Relaxed surfaces of Li3Ru17 (P-6m2)

Miller indices refer to the conventional cell with roughly a = 2.7 Å, c = 43.9 Å. A slab's termination, or an adsorbate's site, needn't be the most stable one. Unless it was free, the lattice is the bulk crystal's, which may come from another functional.

A (0001) slab (3 Li and 17 Ru atoms), relaxed in r2SCAN with the first 16 atoms held:
20
Lattice="2.7045 0 0 -1.3523 2.3422 0 0 0 55.5602" pbc="T T F"
Ru 0 0 12.103
Ru 0 1.561 14.177
Ru 0 0 16.3
Ru 0 1.561 18.455
Ru 0 0 20.581
Ru 0 1.561 22.706
Ru 0 0 24.841
Ru 0 1.561 26.973
Ru 0 0 29.103
Ru 0 1.561 31.234
Ru 0 0 33.365
Ru 0 1.561 35.5
Ru 0 0 37.626
Ru 0 1.561 39.752
Ru 0 0 41.906
Ru 0 1.561 44.029
Li 0 0 7.303
Li 0 1.561 9.861
Ru 0 0 46.098
Li 0 1.561 48.248

A (10-12) slab (15 Li and 85 Ru atoms), relaxed in r2SCAN with the first 42 atoms held:
100
Lattice="2.7045 0 0 0 44.0361 0 0 0 27.9081" pbc="T T F"
Ru 0 15.076 11.443
Ru 1.352 25.758 11.801
Li 1.352 40.824 11.842
Ru 0 4.367 11.868
Ru 0 19.318 11.897
Ru 0 8.54 12.314
Ru 1.352 29.994 12.254
Li 1.352 2.05 12.405
Ru 0 23.555 12.35
Ru 1.352 34.25 12.709
Ru 0 12.797 12.77
Ru 0 27.797 12.804
Ru 1.352 6.347 12.865
Ru 0 17.033 13.223
Ru 1.352 38.423 13.156
Ru 1.352 10.599 13.32
Ru 0 32.025 13.256
Ru 0 21.271 13.676
Ru 0 36.278 13.711
Li 1.352 43.289 13.676
Ru 1.352 14.827 13.772
Ru 0 25.508 14.13
Ru 1.352 4.118 14.197
Ru 1.352 19.069 14.226
Li 0 40.575 14.171
Ru 1.352 8.291 14.643
Ru 0 29.745 14.583
Li 0 1.801 14.734
Ru 1.352 23.306 14.679
Ru 0 34.001 15.038
Ru 1.352 12.547 15.099
Ru 1.352 27.548 15.133
Ru 0 6.097 15.194
Ru 0 38.174 15.485
Ru 0 10.35 15.649
Ru 1.352 16.784 15.552
Ru 1.352 31.776 15.585
Ru 1.352 21.021 16.005
Ru 1.352 36.029 16.04
Li 0 43.04 16.005
Ru 0 14.578 16.101
Ru 1.352 25.259 16.458
Li 1.352 2.62 7.275
Ru 0 4.943 7.393
Ru 0 9.085 7.763
Ru 1.352 6.915 8.226
Ru 0 13.298 8.21
Li 1.352 43.728 8.364
Ru 1.352 11.118 8.686
Ru 0 17.523 8.678
Ru 1.352 15.334 9.134
Ru 0 21.758 9.136
Li 0 40.681 9.279
Ru 1.352 4.651 9.506
Ru 1.352 19.565 9.588
Ru 0 25.996 9.589
Li 0 2.326 9.84
Ru 1.352 8.823 9.987
Ru 1.352 23.807 10.042
Ru 0 30.234 10.034
Ru 1.352 13.058 10.433
Ru 0 6.613 10.53
Ru 1.352 28.046 10.496
Ru 0 34.459 10.492
Ru 1.352 17.287 10.893
Ru 0 10.865 10.983
Ru 1.352 32.269 10.958
Ru 0 38.604 10.985
Li 0 43.459 10.97
Ru 1.352 21.522 11.343
Ru 1.352 36.508 11.397
Ru 0 3.905 16.441
Ru 0 18.82 16.557
Li 1.352 40.319 16.69
Ru 0 8.041 16.95
Ru 1.352 29.481 16.924
Ru 0 23.055 17.009
Li 1.352 1.726 17.405
Ru 1.352 5.867 17.437
Ru 0 12.311 17.412
Ru 1.352 33.728 17.37
Ru 0 27.29 17.469
Ru 1.352 10.117 17.839
Ru 1.352 37.899 17.838
Ru 0 16.54 17.858
Ru 0 31.507 17.916
Ru 1.352 14.349 18.321
Ru 0 20.772 18.314
Ru 0 35.761 18.362
Li 1.352 42.844 18.6
Ru 1.352 18.582 18.771
Ru 0 25 18.766
Ru 1.352 22.814 19.226
Ru 0 29.224 19.227
Li 0 39.999 19.261
Ru 1.352 27.038 19.687
Ru 0 33.452 19.663
Ru 1.352 31.259 20.124
Ru 0 37.555 20.065
Ru 1.352 35.435 20.611

A (10-14) slab (15 Li and 85 Ru atoms), relaxed in r2SCAN with the first 41 atoms held:
100
Lattice="2.7045 0 0 0 44.7773 0 0 0 27.4678" pbc="T T F"
Ru 1.352 7.419 11.402
Ru 0 27.01 11.602
Ru 0 5.18 11.722
Ru 0 20.428 11.791
Li 0 42.817 11.791
Li 1.352 40.066 12.001
Ru 1.352 18.182 12.108
Ru 1.352 33.438 12.179
Ru 1.352 11.605 12.298
Ru 0 31.168 12.492
Ru 0 9.362 12.617
Ru 0 24.596 12.682
Ru 0 2.825 12.815
Ru 1.352 22.348 13
Li 1.352 0.464 13.108
Ru 1.352 37.542 13.057
Ru 1.352 15.771 13.189
Ru 0 35.35 13.387
Ru 0 13.52 13.506
Ru 0 28.762 13.574
Ru 0 6.929 13.693
Ru 1.352 26.52 13.893
Ru 1.352 4.69 14.012
Ru 1.352 19.938 14.081
Li 1.352 42.327 14.081
Li 0 39.576 14.291
Ru 0 17.692 14.399
Ru 0 32.948 14.47
Ru 0 11.115 14.588
Ru 1.352 30.678 14.782
Ru 1.352 8.872 14.907
Ru 1.352 24.106 14.973
Ru 1.352 2.335 15.105
Ru 0 21.858 15.29
Ru 0 37.052 15.348
Li 0 44.751 15.398
Ru 0 15.281 15.48
Ru 1.352 34.86 15.677
Ru 1.352 13.03 15.796
Ru 1.352 28.272 15.864
Ru 1.352 6.439 15.983
Ru 0 21.398 7.314
Ru 1.352 19.187 7.638
Ru 1.352 12.552 7.818
Li 1.352 1.521 8.129
Ru 0 10.355 8.147
Ru 0 25.559 8.213
Ru 0 3.836 8.421
Ru 1.352 23.325 8.439
Ru 1.352 16.734 8.651
Ru 0 14.52 8.934
Ru 0 29.724 9.1
Ru 0 7.907 9.165
Li 1.352 43.264 9.156
Ru 1.352 27.498 9.332
Ru 1.352 5.724 9.453
Ru 1.352 20.893 9.491
Li 0 40.166 9.458
Ru 0 18.667 9.816
Ru 0 12.066 9.986
Ru 0 33.877 9.99
Ru 1.352 31.654 10.231
Ru 1.352 9.846 10.332
Ru 1.352 25.093 10.381
Ru 1.352 3.332 10.493
Li 0 0.996 10.648
Ru 0 22.843 10.7
Ru 0 16.277 10.877
Ru 0 37.94 10.916
Ru 1.352 35.814 11.108
Ru 1.352 14.016 11.186
Ru 1.352 29.255 11.277
Ru 0 26.025 16.187
Ru 0 4.246 16.302
Ru 0 19.429 16.351
Ru 1.352 17.221 16.633
Li 0 41.973 16.688
Ru 1.352 32.438 16.76
Li 1.352 39.084 16.782
Ru 1.352 10.613 16.862
Ru 0 8.415 17.129
Ru 0 30.175 17.072
Ru 0 23.613 17.236
Ru 0 1.912 17.308
Ru 1.352 21.393 17.459
Ru 1.352 14.758 17.645
Ru 1.352 36.538 17.658
Ru 0 12.562 17.979
Ru 0 34.355 17.959
Ru 0 27.765 18.133
Ru 0 5.961 18.154
Li 1.352 44.497 18.199
Ru 1.352 25.545 18.367
Ru 1.352 3.752 18.5
Ru 0 31.925 19.013
Ru 1.352 29.694 19.24
Li 1.352 41.406 19.191
Li 0 38.486 19.298
Ru 0 35.966 19.835
Ru 1.352 33.8 20.161

A (10-13) slab (15 Li and 85 Ru atoms), relaxed in r2SCAN with the first 58 atoms held:
100
Lattice="2.7045 0 0 1.3523 44.3465 0 0 0 29.4998" pbc="T T F"
Li 2.705 40.868 11.411
Ru 1.352 17.037 11.541
Ru 1.352 27.809 11.688
Ru 2.705 4.089 11.835
Ru 2.705 34.258 11.932
Ru 2.705 14.806 11.973
Ru 1.352 21.245 12.216
Li 1.352 1.747 12.25
Ru 1.352 32.007 12.362
Ru 2.705 8.233 12.5
Ru 2.705 19.018 12.649
Ru 2.705 38.402 12.597
Ru 1.352 6.013 12.935
Ru 1.352 25.454 12.892
Ru 1.352 36.23 13.039
Ru 2.705 12.46 13.178
Ru 2.705 23.225 13.325
Li 2.705 43.233 13.372
Ru 1.352 10.237 13.612
Ru 1.352 29.66 13.567
Li 1.352 40.497 13.724
Ru 2.705 16.666 13.853
Ru 2.705 27.438 14.001
Ru 1.352 3.718 14.148
Ru 1.352 33.887 14.245
Ru 1.352 14.435 14.286
Ru 2.705 20.874 14.529
Li 2.705 1.376 14.563
Ru 2.705 31.636 14.674
Ru 1.352 7.862 14.813
Ru 1.352 38.03 14.91
Ru 1.352 18.647 14.962
Ru 2.705 5.642 15.247
Ru 2.705 25.083 15.204
Ru 2.705 35.859 15.352
Ru 1.352 12.088 15.491
Ru 1.352 22.854 15.637
Li 1.352 42.862 15.685
Ru 2.705 9.865 15.925
Ru 2.705 29.289 15.879
Li 2.705 40.126 16.037
Ru 1.352 16.295 16.166
Ru 1.352 27.067 16.313
Ru 2.705 3.347 16.46
Ru 2.705 14.063 16.599
Ru 2.705 33.516 16.557
Ru 1.352 20.503 16.841
Li 1.352 1.004 16.875
Ru 1.352 31.265 16.987
Ru 2.705 7.491 17.125
Ru 2.705 37.659 17.222
Ru 2.705 18.276 17.275
Ru 1.352 24.711 17.517
Ru 1.352 5.271 17.56
Ru 1.352 35.488 17.665
Ru 2.705 11.717 17.804
Ru 2.705 22.483 17.95
Li 2.705 42.491 17.998
Li 1.352 2.605 7.156
Ru 2.705 4.918 7.387
Ru 2.705 9.023 7.981
Li 2.705 44.098 8.244
Ru 1.352 6.836 8.334
Ru 2.705 13.202 8.65
Ru 1.352 11.001 9.014
Ru 2.705 17.395 9.342
Ru 1.352 4.504 9.48
Li 2.705 2.181 9.718
Ru 1.352 15.185 9.681
Ru 2.705 21.597 10.02
Ru 1.352 8.642 10.193
Ru 1.352 19.385 10.36
Ru 2.705 6.402 10.615
Ru 2.705 25.802 10.694
Li 1.352 43.707 10.848
Ru 1.352 12.845 10.859
Ru 1.352 23.593 11.035
Ru 2.705 10.627 11.294
Ru 2.705 30.022 11.357
Ru 1.352 9.51 18.106
Ru 1.352 28.906 18.205
Li 1.352 39.692 18.442
Ru 2.705 15.929 18.456
Ru 2.705 26.688 18.634
Ru 1.352 13.717 18.801
Ru 1.352 33.128 18.876
Ru 2.705 20.133 19.133
Ru 2.705 30.881 19.303
Ru 1.352 17.923 19.473
Ru 1.352 37.275 19.562
Ru 2.705 24.333 19.808
Ru 2.705 35.112 19.971
Ru 1.352 22.125 20.149
Ru 2.705 28.531 20.491
Ru 1.352 26.32 20.832
Li 2.705 39.267 21.03
Ru 2.705 32.738 21.149
Ru 1.352 30.518 21.49
Ru 2.705 36.816 21.771
Ru 1.352 34.671 22.201

A (10-10) slab (15 Li and 85 Ru atoms), relaxed in r2SCAN with the first 40 atoms held:
100
Lattice="2.7045 0 0 0 43.7863 0 0 0 24.5695" pbc="T T F"
Li 0 2.646 10.333
Ru 0 6.967 10.333
Ru 0 11.245 10.333
Ru 0 15.496 10.333
Ru 0 19.763 10.333
Ru 0 24.024 10.333
Ru 0 28.29 10.333
Ru 0 32.542 10.333
Ru 0 36.819 10.333
Li 0 41.14 10.333
Li 0 0 11.894
Ru 0 4.893 11.894
Ru 0 9.09 11.894
Ru 0 13.371 11.894
Ru 0 17.631 11.894
Ru 0 21.893 11.894
Ru 0 26.155 11.894
Ru 0 30.416 11.894
Ru 0 34.696 11.894
Ru 0 38.893 11.894
Li 1.352 2.646 12.675
Ru 1.352 6.967 12.675
Ru 1.352 11.245 12.675
Ru 1.352 15.496 12.675
Ru 1.352 19.763 12.675
Ru 1.352 24.024 12.675
Ru 1.352 28.29 12.675
Ru 1.352 32.542 12.675
Ru 1.352 36.819 12.675
Li 1.352 41.14 12.675
Li 1.352 0 14.237
Ru 1.352 4.893 14.237
Ru 1.352 9.09 14.237
Ru 1.352 13.371 14.237
Ru 1.352 17.631 14.237
Ru 1.352 21.893 14.237
Ru 1.352 26.155 14.237
Ru 1.352 30.416 14.237
Ru 1.352 34.696 14.237
Ru 1.352 38.893 14.237
Li 0 0 6.584
Ru 0 9.134 7.31
Ru 0 13.372 7.316
Ru 0 17.631 7.325
Ru 0 21.893 7.328
Ru 0 26.156 7.325
Ru 0 30.415 7.316
Ru 0 34.652 7.31
Ru 0 5.004 7.354
Ru 0 38.782 7.354
Li 1.352 2.663 7.723
Li 1.352 41.123 7.723
Ru 1.352 7.031 8.017
Ru 1.352 11.253 8.02
Ru 1.352 15.499 8.012
Ru 1.352 19.759 8.011
Ru 1.352 24.027 8.011
Ru 1.352 28.287 8.012
Ru 1.352 32.533 8.02
Ru 1.352 36.755 8.017
Li 1.352 0 9.198
Ru 1.352 4.901 9.505
Ru 1.352 13.373 9.548
Ru 1.352 17.633 9.549
Ru 1.352 21.893 9.547
Ru 1.352 26.153 9.549
Ru 1.352 30.413 9.548
Ru 1.352 38.885 9.505
Ru 1.352 9.112 9.555
Ru 1.352 34.674 9.555
Ru 0 6.988 14.996
Ru 0 11.246 15.022
Ru 0 15.495 15.02
Ru 0 19.765 15.02
Ru 0 24.022 15.02
Ru 0 28.292 15.02
Ru 0 32.54 15.022
Ru 0 36.798 14.996
Li 0 2.593 15.341
Li 0 41.193 15.341
Ru 0 4.946 16.492
Ru 0 38.841 16.492
Ru 0 9.084 16.558
Ru 0 13.386 16.564
Ru 0 17.633 16.555
Ru 0 21.893 16.56
Ru 0 26.153 16.555
Ru 0 30.4 16.564
Ru 0 34.702 16.558
Li 0 0 17.037
Ru 1.352 11.245 17.22
Ru 1.352 19.763 17.244
Ru 1.352 24.023 17.244
Ru 1.352 32.541 17.22
Ru 1.352 6.984 17.276
Ru 1.352 15.505 17.252
Ru 1.352 28.281 17.252
Ru 1.352 36.802 17.276
Li 1.352 3.179 17.951
Li 1.352 40.608 17.951

A (10-11) slab (15 Li and 85 Ru atoms), relaxed in r2SCAN with the first 38 atoms held:
100
Lattice="2.7045 0 0 1.3523 43.8489 0 0 0 26.4912" pbc="T T F"
Ru 2.705 19.568 11.123
Ru 1.352 34.522 11.141
Ru 2.705 23.822 11.35
Ru 1.352 38.712 11.365
Ru 2.705 28.083 11.578
Li 1.352 43.599 11.626
Ru 2.705 32.328 11.805
Ru 2.705 4.636 11.888
Ru 2.705 36.599 12.034
Ru 2.705 8.827 12.112
Ru 2.705 13.101 12.341
Li 2.705 40.915 12.265
Li 1.352 2.35 12.547
Ru 2.705 17.356 12.568
Ru 1.352 6.666 12.778
Ru 2.705 21.612 12.796
Ru 1.352 10.937 13.007
Ru 2.705 25.868 13.023
Ru 1.352 15.182 13.234
Ru 2.705 30.122 13.251
Ru 1.352 19.443 13.462
Ru 2.705 34.396 13.48
Ru 1.352 23.697 13.689
Ru 2.705 38.587 13.704
Ru 1.352 27.958 13.917
Li 2.705 43.474 13.965
Ru 1.352 32.203 14.144
Ru 1.352 4.511 14.227
Ru 1.352 36.474 14.373
Ru 1.352 8.702 14.451
Li 1.352 40.79 14.603
Ru 1.352 12.976 14.679
Li 2.705 2.225 14.886
Ru 1.352 17.231 14.907
Ru 2.705 6.54 15.117
Ru 1.352 21.487 15.135
Ru 2.705 10.811 15.345
Ru 1.352 25.743 15.362
Li 1.352 2.664 7.448
Ru 2.704 4.991 7.378
Ru 2.704 9.132 7.535
Ru 2.705 13.358 7.757
Ru 2.704 17.608 8
Ru 1.352 6.997 8.12
Ru 2.705 21.859 8.235
Ru 1.353 11.209 8.352
Ru 2.705 26.114 8.461
Ru 1.352 15.443 8.567
Ru 2.705 30.372 8.683
Ru 1.352 19.693 8.802
Ru 2.705 34.614 8.908
Li 2.704 43.78 8.91
Ru 1.352 23.952 9.032
Ru 2.705 38.763 9.206
Ru 1.352 28.209 9.26
Ru 1.352 4.797 9.508
Ru 1.352 32.454 9.496
Ru 1.352 36.692 9.723
Li 1.352 41.05 9.738
Ru 1.352 8.989 9.776
Li 2.704 2.518 10.026
Ru 1.352 13.239 9.99
Ru 1.352 17.49 10.223
Ru 2.704 6.807 10.432
Ru 1.352 21.739 10.453
Ru 2.705 11.081 10.659
Ru 1.352 25.992 10.682
Ru 2.704 15.312 10.877
Ru 1.352 30.249 10.91
Ru 2.705 15.055 15.574
Ru 1.353 29.991 15.607
Ru 2.704 19.318 15.803
Ru 1.353 34.26 15.828
Ru 2.705 23.569 16.03
Ru 1.353 38.455 16.048
Ru 2.705 27.828 16.263
Ru 2.705 4.407 16.478
Ru 2.705 32.07 16.495
Li 1.367 43.566 16.614
Ru 2.705 36.322 16.694
Ru 2.704 8.568 16.77
Ru 2.705 12.864 17.003
Ru 2.705 17.108 17.223
Li 2.7 40.705 17.285
Ru 1.352 6.417 17.368
Ru 1.352 10.693 17.541
Ru 2.705 21.361 17.455
Li 1.352 2.381 17.727
Ru 2.705 25.612 17.679
Ru 1.352 14.946 17.804
Ru 2.704 29.851 17.922
Ru 1.352 19.199 18.025
Ru 2.705 34.144 18.143
Ru 1.352 23.451 18.254
Ru 2.706 38.282 18.292
Ru 1.352 27.697 18.493
Ru 1.352 31.953 18.691
Ru 1.353 36.206 18.968
Li 2.738 42.986 19.213
Li 1.355 39.917 19.887

A (10-15) slab (15 Li and 85 Ru atoms), relaxed in r2SCAN with the first 40 atoms held:
100
Lattice="2.7045 0 0 1.3523 45.3253 0 0 0 25.0268" pbc="T T F"
Ru 1.352 23.452 10.707
Ru 2.705 32.308 10.651
Li 1.352 41.694 10.737
Ru 1.352 5.756 10.823
Ru 2.705 14.612 10.767
Ru 1.352 30.025 10.849
Li 2.705 38.936 10.808
Ru 2.705 21.191 10.91
Ru 2.705 3.503 11.029
Ru 1.352 12.348 10.97
Ru 2.705 36.362 11.735
Ru 1.352 27.567 11.808
Ru 1.352 9.891 11.929
Ru 2.705 18.729 11.868
Ru 2.705 1.096 12.001
Ru 2.705 25.312 12.013
Ru 1.352 34.157 11.954
Ru 2.705 7.635 12.134
Ru 1.352 16.469 12.072
Li 2.705 44.049 12.175
Ru 1.352 31.703 12.914
Ru 1.352 14.007 13.03
Ru 2.705 22.846 12.97
Li 2.705 41.089 13
Ru 2.705 5.15 13.086
Ru 2.705 29.42 13.111
Li 1.352 38.331 13.07
Ru 2.705 11.742 13.232
Ru 1.352 20.585 13.173
Ru 1.352 2.898 13.291
Ru 1.352 35.757 13.998
Ru 1.352 18.124 14.131
Ru 2.705 26.962 14.07
Ru 2.705 9.286 14.192
Ru 2.705 33.551 14.216
Ru 1.352 0.491 14.264
Ru 2.705 15.864 14.335
Ru 1.352 24.707 14.275
Ru 1.352 7.03 14.397
Li 1.352 43.444 14.438
Li 1.352 0.055 7.247
Ru 2.705 37.384 7.306
Ru 1.352 28.738 7.386
Ru 1.352 11.071 7.508
Ru 2.705 19.905 7.453
Ru 1.352 35.282 7.519
Ru 2.705 26.528 7.605
Ru 2.705 2.34 7.663
Ru 2.705 8.857 7.722
Ru 1.352 17.69 7.661
Li 2.705 42.384 8.109
Li 1.352 39.498 8.322
Ru 1.352 32.842 8.446
Ru 2.705 24.021 8.5
Ru 2.705 6.361 8.612
Ru 1.352 15.188 8.557
Ru 2.705 30.618 8.617
Ru 2.705 12.966 8.737
Ru 1.352 21.803 8.677
Ru 1.352 4.166 8.792
Ru 1.352 36.91 9.426
Ru 2.705 28.138 9.535
Ru 2.705 10.469 9.65
Ru 1.352 19.305 9.591
Ru 1.352 1.724 9.707
Ru 2.705 34.718 9.687
Li 1.352 44.716 9.743
Ru 2.705 17.058 9.809
Ru 1.352 25.902 9.75
Ru 1.352 8.234 9.878
Ru 1.352 22.26 15.231
Ru 2.705 31.095 15.178
Ru 1.352 4.562 15.34
Ru 2.705 13.421 15.29
Ru 1.352 28.847 15.387
Ru 1.352 11.166 15.51
Ru 2.705 20.014 15.451
Ru 2.705 2.347 15.551
Li 1.352 40.652 15.627
Li 2.705 37.706 15.685
Ru 2.705 35.129 16.174
Ru 1.352 26.343 16.305
Ru 1.352 8.677 16.433
Ru 2.705 17.506 16.363
Ru 1.352 32.961 16.432
Ru 1.352 45.28 16.444
Ru 1.352 15.286 16.546
Ru 2.705 24.122 16.487
Ru 2.705 6.467 16.594
Ru 1.352 30.441 17.325
Li 2.705 43.055 17.268
Ru 1.352 12.789 17.439
Ru 2.705 21.625 17.383
Ru 2.705 3.961 17.488
Ru 2.705 28.237 17.525
Ru 1.352 19.407 17.582
Ru 1.352 1.737 17.719
Ru 2.705 10.574 17.651
Li 2.705 39.493 18.035
Li 1.352 36.331 18.104
